Relaxed surfaces of Hf3N2 (R-3m)

Miller indices refer to the conventional cell with roughly a = 3.2 Å, c = 23.3 Å. A slab's termination, or an adsorbate's site, needn't be the most stable one. Unless it was free, the lattice is the bulk crystal's, which may come from another functional.

A (01-15) slab (9 Hf and 6 N atoms), relaxed in RPBE:
15
Lattice="3.2452 0 0 1.6226 9.139 0 0 0 20.3255" pbc="T T F"
N 3.246 4.989 7.601
Hf 1.624 6.497 7.587
N 3.244 1.788 7.794
Hf 1.623 3.399 7.91
Hf 1.621 0.269 8.041
Hf 3.247 5.197 9.986
N 1.623 3.541 10.056
Hf 3.245 1.937 10.163
N 1.622 0.333 10.269
Hf 1.62 7.816 10.339
Hf 1.624 3.605 12.284
Hf 1.622 0.475 12.415
N 3.246 2.086 12.531
Hf 3.244 6.515 12.738
N 1.621 8.024 12.724

A (01-15) slab with O added as an adsorbate (18 Hf, 12 N and 1 O atoms), relaxed in RPBE with the first 16 atoms held:
31
Lattice="6.4903 0 0 1.6226 9.139 0 0 0 20.3255" pbc="T T F"
Hf 1.624 6.497 6.337
Hf 4.869 6.497 6.337
N 3.246 4.989 6.351
N 6.492 4.989 6.351
N 3.244 1.788 6.544
N 6.49 1.788 6.544
Hf 1.623 3.399 6.66
Hf 4.868 3.399 6.66
Hf 1.621 0.269 6.791
Hf 4.866 0.269 6.791
Hf 3.247 5.197 8.736
Hf 6.493 5.197 8.736
N 1.623 3.541 8.806
N 4.868 3.541 8.806
Hf 3.245 1.937 8.913
Hf 6.49 1.937 8.913
N 1.624 0.338 9.038
N 4.87 0.332 9.037
Hf 1.627 7.795 9.115
Hf 4.874 7.811 9.115
Hf 4.873 3.611 10.985
Hf 1.627 3.723 11.091
Hf 1.632 0.494 11.172
Hf 4.863 0.47 11.169
N 6.508 2.097 11.248
N 3.232 2.099 11.257
N 1.624 8.085 11.42
Hf 3.229 6.477 11.543
Hf 6.514 6.471 11.537
N 4.871 8.06 11.486
O 1.627 5.341 12.4
